Relaxed surfaces of Sr4As2O (P4/nmm)

Miller indices refer to the conventional cell with roughly a = 4.9 Å, c = 16.2 Å. A slab's termination, or an adsorbate's site, needn't be the most stable one. Unless it was free, the lattice is the bulk crystal's, which may come from another functional.

A (001) slab (4 As, 2 O and 8 Sr atoms), relaxed in r2SCAN:
14
Lattice="5.0018 0 0 0 5.0018 0 0 0 29.0906" pbc="T T F"
Sr 3.751 3.751 7.765
As 1.25 1.25 8.364
O 3.751 3.751 10.105
Sr 3.751 1.25 10.446
Sr 1.25 3.751 10.446
As 1.25 1.25 12.755
Sr 3.751 1.25 14.545
Sr 1.25 3.751 14.545
As 3.751 3.751 16.336
Sr 3.751 1.25 18.645
Sr 1.25 3.751 18.645
O 1.25 1.25 18.985
As 3.751 3.751 20.726
Sr 1.25 1.25 21.325

A (101) slab (12 As, 6 O and 24 Sr atoms), relaxed in r2SCAN:
42
Lattice="5.0018 0 0 0 16.9029 0 0 0 29.7029" pbc="T T F"
Sr 1.25 2.691 7.826
O 3.751 3.113 8.048
Sr 3.751 15.004 8.333
As 1.25 16.666 9.025
Sr 3.751 5.208 9.247
As 3.751 8.167 9.861
Sr 1.25 10.096 9.965
Sr 3.751 1.741 10.114
As 3.751 12.668 10.434
As 1.25 3.913 10.78
Sr 1.25 14.32 11.014
Sr 1.25 7.038 11.837
O 1.25 9.464 12.4
Sr 1.25 1.225 12.525
Sr 3.751 9.709 12.454
O 3.751 1.471 12.566
Sr 3.751 3.817 13.391
Sr 3.751 13.45 13.49
As 1.25 15.187 14.07
As 3.751 6.941 14.324
Sr 3.751 0.38 14.831
Sr 1.25 9.123 14.872
As 1.25 2.561 15.379
As 3.751 11.218 15.632
Sr 1.25 12.955 16.213
Sr 1.25 5.685 16.311
O 1.25 8.031 17.137
Sr 3.751 8.277 17.178
Sr 1.25 16.697 17.249
O 3.751 0.038 17.303
Sr 3.751 2.464 17.866
Sr 3.751 12.085 18.689
As 3.751 5.589 18.923
As 1.25 13.737 19.269
Sr 1.25 7.761 19.589
Sr 3.751 16.309 19.738
As 1.25 1.336 19.842
Sr 1.25 4.294 20.456
As 3.751 9.74 20.678
Sr 1.25 11.401 21.369
O 1.25 6.389 21.655
Sr 3.751 6.811 21.877

A (100) slab (12 As, 6 O and 24 Sr atoms), relaxed in r2SCAN:
42
Lattice="5.0018 0 0 0 16.1458 0 0 0 27.9045" pbc="T T F"
Sr 3.751 15.609 7.029
As 1.25 14.046 7.443
Sr 3.751 11.564 7.694
Sr 3.751 4.067 7.845
O 1.25 4.473 7.933
As 1.25 9.753 8.223
Sr 1.25 6.81 8.492
As 3.751 1.557 9.757
Sr 1.25 15.891 9.84
O 3.751 11.748 10.231
Sr 1.25 12.046 10.163
Sr 1.25 3.757 10.309
As 3.751 6.02 10.329
Sr 3.751 9.303 10.433
Sr 3.751 0.129 12.56
Sr 3.751 12.226 12.644
O 1.25 4.226 12.743
As 1.25 14.454 12.66
Sr 3.751 4.061 12.808
Sr 1.25 6.741 12.834
As 1.25 9.973 12.831
As 3.751 6.172 15.073
Sr 3.751 9.405 15.071
Sr 1.25 12.085 15.097
As 3.751 1.692 15.244
O 3.751 11.92 15.161
Sr 1.25 3.92 15.261
Sr 1.25 16.017 15.345
Sr 1.25 6.843 17.472
As 1.25 10.126 17.576
Sr 3.751 12.388 17.596
Sr 3.751 4.1 17.742
O 1.25 4.398 17.674
Sr 3.751 0.255 18.064
As 1.25 14.589 18.147
Sr 3.751 9.336 19.412
As 3.751 6.393 19.681
O 3.751 11.673 19.972
Sr 1.25 12.079 20.06
Sr 1.25 4.582 20.211
As 3.751 2.1 20.461
Sr 1.25 0.537 20.876

A (203) slab (20 As, 10 O and 40 Sr atoms), relaxed in r2SCAN:
70
Lattice="5.0018 0 0 0 35.6078 0 0 0 27.8305" pbc="T T F"
Sr 3.751 33.041 7.696
Sr 1.25 2.055 7.806
O 3.751 2.447 8.097
As 3.751 26.065 8.344
Sr 1.25 28.003 8.603
As 1.25 34.61 8.617
As 3.751 30.467 9.479
Sr 3.751 4.356 9.557
Sr 3.751 0.785 9.936
Sr 1.25 24.824 9.889
Sr 1.25 18.699 9.975
Sr 3.751 14.068 10.059
O 3.751 19.104 10.276
Sr 1.25 32.015 10.277
As 3.751 7.227 10.596
As 1.25 2.885 10.915
As 1.25 15.647 10.948
Sr 1.25 9.167 10.958
O 1.25 26.981 10.992
Sr 3.751 27.281 11.064
Sr 3.751 21.055 11.663
As 3.751 11.541 11.901
Sr 3.751 17.489 12.157
O 3.751 0.193 12.333
Sr 1.25 5.885 12.312
Sr 1.25 35.54 12.275
As 3.751 24.122 12.551
Sr 3.751 30.807 12.619
Sr 1.25 13.088 12.716
As 1.25 19.662 13.022
O 1.25 8.185 13.274
Sr 1.25 26.232 13.336
Sr 3.751 2.384 13.41
Sr 3.751 8.466 13.352
As 1.25 32.439 13.432
Sr 1.25 22.685 14.421
As 3.751 28.238 14.398
Sr 1.25 16.602 14.478
Sr 3.751 34.445 14.494
O 3.751 16.883 14.557
As 3.751 5.407 14.808
Sr 3.751 11.981 15.114
Sr 1.25 29.87 15.211
As 1.25 0.947 15.28
Sr 3.751 19.184 15.518
O 1.25 24.875 15.497
Sr 3.751 25.136 15.555
Sr 1.25 7.579 15.673
As 1.25 13.528 15.93
Sr 1.25 4.013 16.167
Sr 1.25 33.396 16.767
O 3.751 33.696 16.839
As 3.751 9.422 16.882
Sr 3.751 15.902 16.873
As 3.751 22.184 16.916
As 1.25 17.842 17.235
O 1.25 5.965 17.554
Sr 3.751 28.662 17.553
Sr 1.25 11.001 17.772
Sr 3.751 0.244 17.942
Sr 3.751 6.37 17.856
Sr 1.25 24.284 17.894
Sr 1.25 20.713 18.273
As 1.25 30.209 18.352
As 3.751 26.067 19.213
Sr 3.751 32.673 19.227
As 1.25 34.611 19.486
O 1.25 22.622 19.733
Sr 3.751 23.014 20.025
Sr 1.25 27.636 20.135
